Relaxed point defects in PbBa3Se4 (Pm-3m)

Each is one defect in a periodic cell, named by the atoms that it adds and removes. Nearby atoms may have rearranged, and its site needn't be the most stable one. Unless it was free, the lattice is the bulk crystal's, which may come from another functional.

One Se vacancy (Ba24Pb8Se31), relaxed in r2SCAN+rVV10:
63
Lattice="13.0012 0 0 0 13.0012 0 13.0012 13.0012 13.0012" pbc="T T T"
Pb 6.539 0 0
Se 9.751 0 0
Pb 12.963 0 0
Ba 9.751 3.244 0
Se 0.014 3.299 0
Ba 3.25 3.281 0
Se 6.487 3.299 0
Se 3.25 6.501 0
Pb 6.527 6.501 0
Se 9.751 6.501 0
Pb 12.975 6.501 0
Se 0.014 9.702 0
Ba 3.25 9.72 0
Se 6.487 9.702 0
Ba 9.751 9.758 0
Se 3.25 3.225 3.225
Ba 6.512 3.246 3.246
Ba 12.99 3.246 3.246
Ba 9.751 6.501 3.249
Se 3.25 9.776 3.225
Ba 6.512 9.755 3.246
Ba 12.99 9.755 3.246
Ba 9.751 13.001 3.244
Se 9.751 3.251 3.251
Se 6.496 6.501 3.257
Se 13.006 6.501 3.257
Ba 16.252 6.501 3.256
Se 9.751 9.75 3.251
Se 6.487 13.001 3.299
Se 13.015 13.001 3.299
Ba 16.252 13.001 3.281
Pb 6.513 6.501 6.501
Se 9.751 6.501 6.501
Pb 12.989 6.501 6.501
Se 16.252 6.501 6.501
Se 13.006 9.744 6.501
Ba 16.252 9.745 6.501
Se 19.497 9.744 6.501
Ba 9.751 9.753 6.501
Pb 6.527 13.001 6.501
Se 9.751 13.001 6.501
Pb 12.975 13.001 6.501
Se 16.252 13.001 6.501
Ba 9.751 16.25 6.501
Se 13.006 16.258 6.501
Ba 16.252 16.257 6.501
Se 19.497 16.258 6.501
Se 13.015 13.001 9.702
Ba 16.252 13.001 9.72
Se 19.488 13.001 9.702
Se 13.006 19.502 9.744
Ba 16.252 19.502 9.745
Se 19.497 19.502 9.744
Se 9.751 9.75 9.75
Ba 12.99 9.755 9.755
Se 16.252 9.776 9.776
Ba 19.513 9.755 9.755
Ba 22.752 13.001 9.758
Ba 12.99 16.247 9.755
Se 16.252 16.226 9.776
Ba 19.513 16.247 9.755
Se 9.751 16.252 9.75
Ba 22.752 19.502 9.753
